Crystal record: V3W5 (P4/mmm)

This crystal was derived from Ta3W5 (P4/mmm; itself a constructed crystal) by replacing Ta by V.

Method
The geometry is from r2SCAN (our DFT code, 500 eV cutoff) under symmetry constraints. Values from the hybrid HSE06 (our DFT code) and PBEsol (our DFT code) follow a separate relaxation.

Computing times, on virtual CPUs of a shared AMD EPYC server
Method | k-points | One run
r2SCAN (our DFT code) | 12×12×3 | 40 s on 1 CPU
PBEsol (our DFT code) | 12×12×3 | 25 s on 1 CPU
SCAN+rVV10 (VASP) | 12×12×3 | not given
r2SCAN+SOC (our DFT code) | 12×12×3 | 63 s on 2 CPUs
HSE06 (our DFT code) | 10×10×3 | 44 s on 6 CPUs
One run is the wall time to compute the 8-atom cell from scratch, at fixed geometry with those k-points, plus any analysis of its bands, orbitals and charges, which differs between methods.

The resistivity is only the part that phonons cause in a perfect, ordered crystal, by the Boltzmann equation with harmonic phonons and no thermal expansion. In tests, half of 74 compounds measured 1.1 to 2 times r2SCAN's value, or 1.2 to 2.1 times PBEsol's, in part from their defects. A quarter measured more, carbides often several times as much, and a few about a third less than was computed. Spin-orbit coupling is left out, and can matter with W: in tests with Ta, W, Re, Ir and Pt, leaving it out put the resistivity 4 to 36% low. The mean over directions is the inverse of the mean conductivity, and is near a polycrystal's value. HSE06 tends to make a metal's bands too wide and its moments too large, so a GGA is often nearer to measurement.

Properties
Property | r2SCAN | HSE06 | PBEsol
Formation energy (eV/atom) | −0.096 | −0.105 | −0.097
Volume per atom (Å³) | 14.80 | 14.66 | 14.58
Resistivity from phonons at 300 K (mean over directions), in μΩ cm | 5.14 | n/a | 4.57
Bulk modulus (GPa) | n/a | 286 | 277

It has no band gap in r2SCAN, and the states at the Fermi level are mainly V d and W d. It has none in HSE06 either.

Stability
At 0 K, r2SCAN finds no imaginary vibration in a supercell of 256 atoms.

Structure
Tetragonal, P4/mmm (No. 123), with a = 3.096 Å, c = 12.353 Å
V 1a (0, 0, 0), 2h (1/2, 1/2, 0.3767)
W 1b (0, 0, 1/2), 2g (0, 0, 0.2524), 2h (1/2, 1/2, 0.1240)